Relaxed structures: P63/mmc Ti(0001) on P6/mmm AlB2(0001)

1 cell of Ti(0001) on 1 of AlB2(0001), with [2-1-10] along [11-20]; the film is strained by +2.0% and +2.0% in the plane and −1.2% along its normal. The learned potential PET-MAD placed the film on the substrate, for up to three pairs of terminations. DFT then relaxed up to 6 Å on each side of the interface, with the rest of the substrate held and the rest of the film rigid, and the same atoms of each slab alone.

The interface (4 Al, 8 B and 5 Ti atoms), relaxed in r2SCAN+rVV10:
17
Lattice="2.9883 0 0 -1.4942 2.588 0 0 0 35.84" pbc="T T F"
Al 0.004 0.009 6.839
B 1.501 0.866 8.621
B 0.005 1.729 8.622
Al -0.001 0.004 10.21
B 1.494 0.863 11.836
B 0 1.725 11.836
Al 0 0 13.468
B 1.497 0.859 15.094
B -0.002 1.724 15.086
Al 1.489 2.584 16.743
B 1.487 0.859 18.341
B -0.005 1.721 18.334
Ti 1.489 2.583 19.992
Ti 1.492 0.852 22.276
Ti 1.492 2.578 24.539
Ti 1.492 0.851 26.871
Ti 1.482 2.58 29.013

The slab of P6/mmm AlB2(0001) alone (4 Al and 8 B atoms), relaxed in r2SCAN+rVV10:
12
Lattice="2.9883 0 0 -1.4942 2.588 0 0 0 25.6" pbc="T T F"
Al 0.004 0.009 7.065
B 1.501 0.866 8.847
B 0.005 1.729 8.848
Al -0.001 0.004 10.436
B 1.494 0.863 12.061
B 0 1.725 12.061
Al 0 0 13.694
B 1.496 0.862 15.291
B -0.001 1.726 15.291
Al -0.002 0.004 17.047
B 1.475 0.877 18.498
B 0.017 1.719 18.498

The strained slab of P63/mmc Ti(0001) alone (5 Ti atoms), relaxed in r2SCAN+rVV10:
5
Lattice="2.9883 0 0 -1.4942 2.588 0 0 0 22.4" pbc="T T F"
Ti 1.469 2.587 6.753
Ti 1.482 0.852 8.878
Ti 1.493 2.571 11.2
Ti 1.493 0.844 13.531
Ti 1.482 2.573 15.674
